Relaxed structures: Fm-3m Pd(100) on P21/c Bi2O3(10-1)

8 cells of Pd(100) on 1 of Bi2O3(10-1), with [010] along [101]; the film is strained by +3.4% and −3.8% in the plane and +1.0% along its normal. The learned potential PET-MAD placed the film on the substrate, for up to three pairs of terminations. DFT then relaxed up to 6 Å on each side of the interface, with the rest of the substrate held and the rest of the film rigid, and the same atoms of each slab alone.

The interface (Bi28O42Pd48), relaxed in r2SCAN+rVV10:
118
Lattice="7.495 0 0 0 8.0576 0 0 0 44.8" pbc="T T F"
O 7.407 3.695 7.196
Bi 5.25 4.451 7.315
Bi 0.958 5.331 7.899
O 3.081 4.641 8.114
O 6.172 6.117 8.224
O 5.322 3.447 9.132
O 2.1 1.764 9.282
Bi 7.366 2.294 9.344
O 0.859 4.277 9.74
Bi 2.692 7.829 9.845
O 4.935 0.303 9.986
Bi 3.198 3.637 10.015
Bi 5.94 6.569 10.433
O 0.506 7.623 10.659
O 3.741 5.732 10.917
O 7.144 2.383 11.546
O 2.878 0.344 11.889
Bi 4.772 1.503 12.097
Bi 0.093 4.375 12.515
O 2.3 3.798 12.622
O 5.903 7.82 12.573
Bi 0.613 0.349 12.664
Bi 3.442 5.536 13.094
O 5.35 4.414 13.346
O 1.083 6.437 13.566
O 4.515 1.62 14.316
O 0.249 3.644 14.537
Bi 2.156 2.522 14.789
O 3.281 4.286 15.242
Bi 5.028 7.688 15.211
O 7.239 0.257 15.331
Bi 5.492 3.659 15.361
Bi 0.869 6.55 15.783
O 2.776 7.673 16.036
O 6.005 5.649 16.256
O 1.942 2.409 17.006
O 5.17 0.385 17.226
Bi 7.078 1.507 17.479
Bi 2.455 4.399 17.901
O 0.707 7.8 17.931
O 4.665 3.772 18.02
Bi 2.918 0.37 18.05
Bi 5.79 5.536 18.473
O 0.203 4.414 18.725
O 3.431 6.437 18.945
O 6.863 1.62 19.696
O 2.597 3.644 19.916
Bi 4.504 2.522 20.168
O 5.644 4.272 20.65
Bi 7.328 7.717 20.616
O 2.042 0.24 20.68
Bi 0.364 3.695 20.757
Bi 3.17 6.555 21.164
O 5.059 7.704 21.393
O 0.806 5.682 21.742
O 4.244 2.329 22.312
O 7.444 0.453 22.614
Bi 1.994 1.491 22.809
Bi 4.837 4.41 23.163
O 2.992 7.756 23.267
Bi 5.224 0.209 23.448
O 7.076 3.813 23.514
Bi 0.596 5.745 23.943
O 5.847 6.292 23.979
O 2.592 4.558 24.147
O 1.751 1.934 25.01
O 4.85 3.215 24.975
Bi 6.98 2.528 25.38
Bi 2.947 3.487 25.908
O 0.11 4.402 26.166
Pd 6.673 5.467 27.726
Pd 2.974 1.324 27.804
Pd 6.705 1.327 27.843
Pd 2.989 5.46 27.827
Pd 1.096 7.416 27.828
Pd 4.832 7.426 27.797
Pd 1.077 3.388 27.903
Pd 4.881 3.381 27.893
Pd 1.09 1.349 29.819
Pd 4.829 1.345 29.812
Pd 2.957 3.374 29.808
Pd 6.706 3.377 29.835
Pd 1.077 5.412 29.809
Pd 4.866 5.397 29.801
Pd 2.976 7.399 29.796
Pd 6.707 7.385 29.776
Pd 6.702 1.349 31.764
Pd 2.962 1.354 31.764
Pd 1.092 3.368 31.759
Pd 4.828 3.369 31.764
Pd 2.958 5.384 31.758
Pd 6.707 5.386 31.771
Pd 1.086 7.399 31.759
Pd 4.839 7.391 31.759
Pd 1.085 1.352 33.713
Pd 4.832 1.352 33.713
Pd 2.958 3.366 33.713
Pd 6.706 3.366 33.713
Pd 1.085 5.38 33.713
Pd 4.832 5.38 33.713
Pd 2.958 7.395 33.713
Pd 6.706 7.395 33.713
Pd 2.955 1.345 35.664
Pd 6.703 1.345 35.664
Pd 1.082 3.36 35.664
Pd 4.829 3.36 35.664
Pd 2.955 5.374 35.664
Pd 6.703 5.374 35.664
Pd 1.082 7.388 35.664
Pd 4.829 7.388 35.664
Pd 1.081 1.345 37.604
Pd 4.828 1.345 37.604
Pd 2.955 3.36 37.604
Pd 6.702 3.36 37.604
Pd 1.081 5.374 37.604
Pd 4.828 5.374 37.604
Pd 2.955 7.389 37.604
Pd 6.702 7.389 37.604

The strained slab of Fm-3m Pd(100) alone (Pd48), relaxed in r2SCAN+rVV10:
48
Lattice="7.495 0 0 0 8.0576 0 0 0 23.04" pbc="T T F"
Pd 2.952 1.347 6.658
Pd 6.7 1.345 6.657
Pd 1.078 3.359 6.659
Pd 4.827 3.359 6.657
Pd 2.951 5.372 6.657
Pd 6.702 5.374 6.657
Pd 1.08 7.389 6.656
Pd 4.825 7.389 6.657
Pd 1.079 1.344 8.597
Pd 4.827 1.344 8.596
Pd 2.954 3.358 8.596
Pd 6.699 3.358 8.596
Pd 1.078 5.373 8.595
Pd 4.826 5.373 8.592
Pd 2.952 7.388 8.593
Pd 6.699 7.389 8.594
Pd 2.953 1.342 10.546
Pd 6.7 1.342 10.545
Pd 1.078 3.357 10.544
Pd 4.827 3.357 10.545
Pd 2.952 5.37 10.543
Pd 6.7 5.373 10.544
Pd 1.079 7.385 10.544
Pd 4.824 7.384 10.543
Pd 1.079 1.34 12.493
Pd 4.827 1.34 12.493
Pd 2.953 3.354 12.493
Pd 6.7 3.354 12.493
Pd 1.079 5.369 12.493
Pd 4.827 5.369 12.493
Pd 2.953 7.383 12.493
Pd 6.7 7.383 12.493
Pd 2.95 1.334 14.443
Pd 6.698 1.334 14.443
Pd 1.076 3.348 14.443
Pd 4.824 3.348 14.443
Pd 2.95 5.362 14.443
Pd 6.698 5.362 14.443
Pd 1.076 7.377 14.443
Pd 4.824 7.377 14.443
Pd 1.075 1.334 16.384
Pd 4.823 1.334 16.384
Pd 2.949 3.348 16.384
Pd 6.697 3.348 16.384
Pd 1.075 5.363 16.384
Pd 4.823 5.363 16.384
Pd 2.949 7.377 16.384
Pd 6.697 7.377 16.384
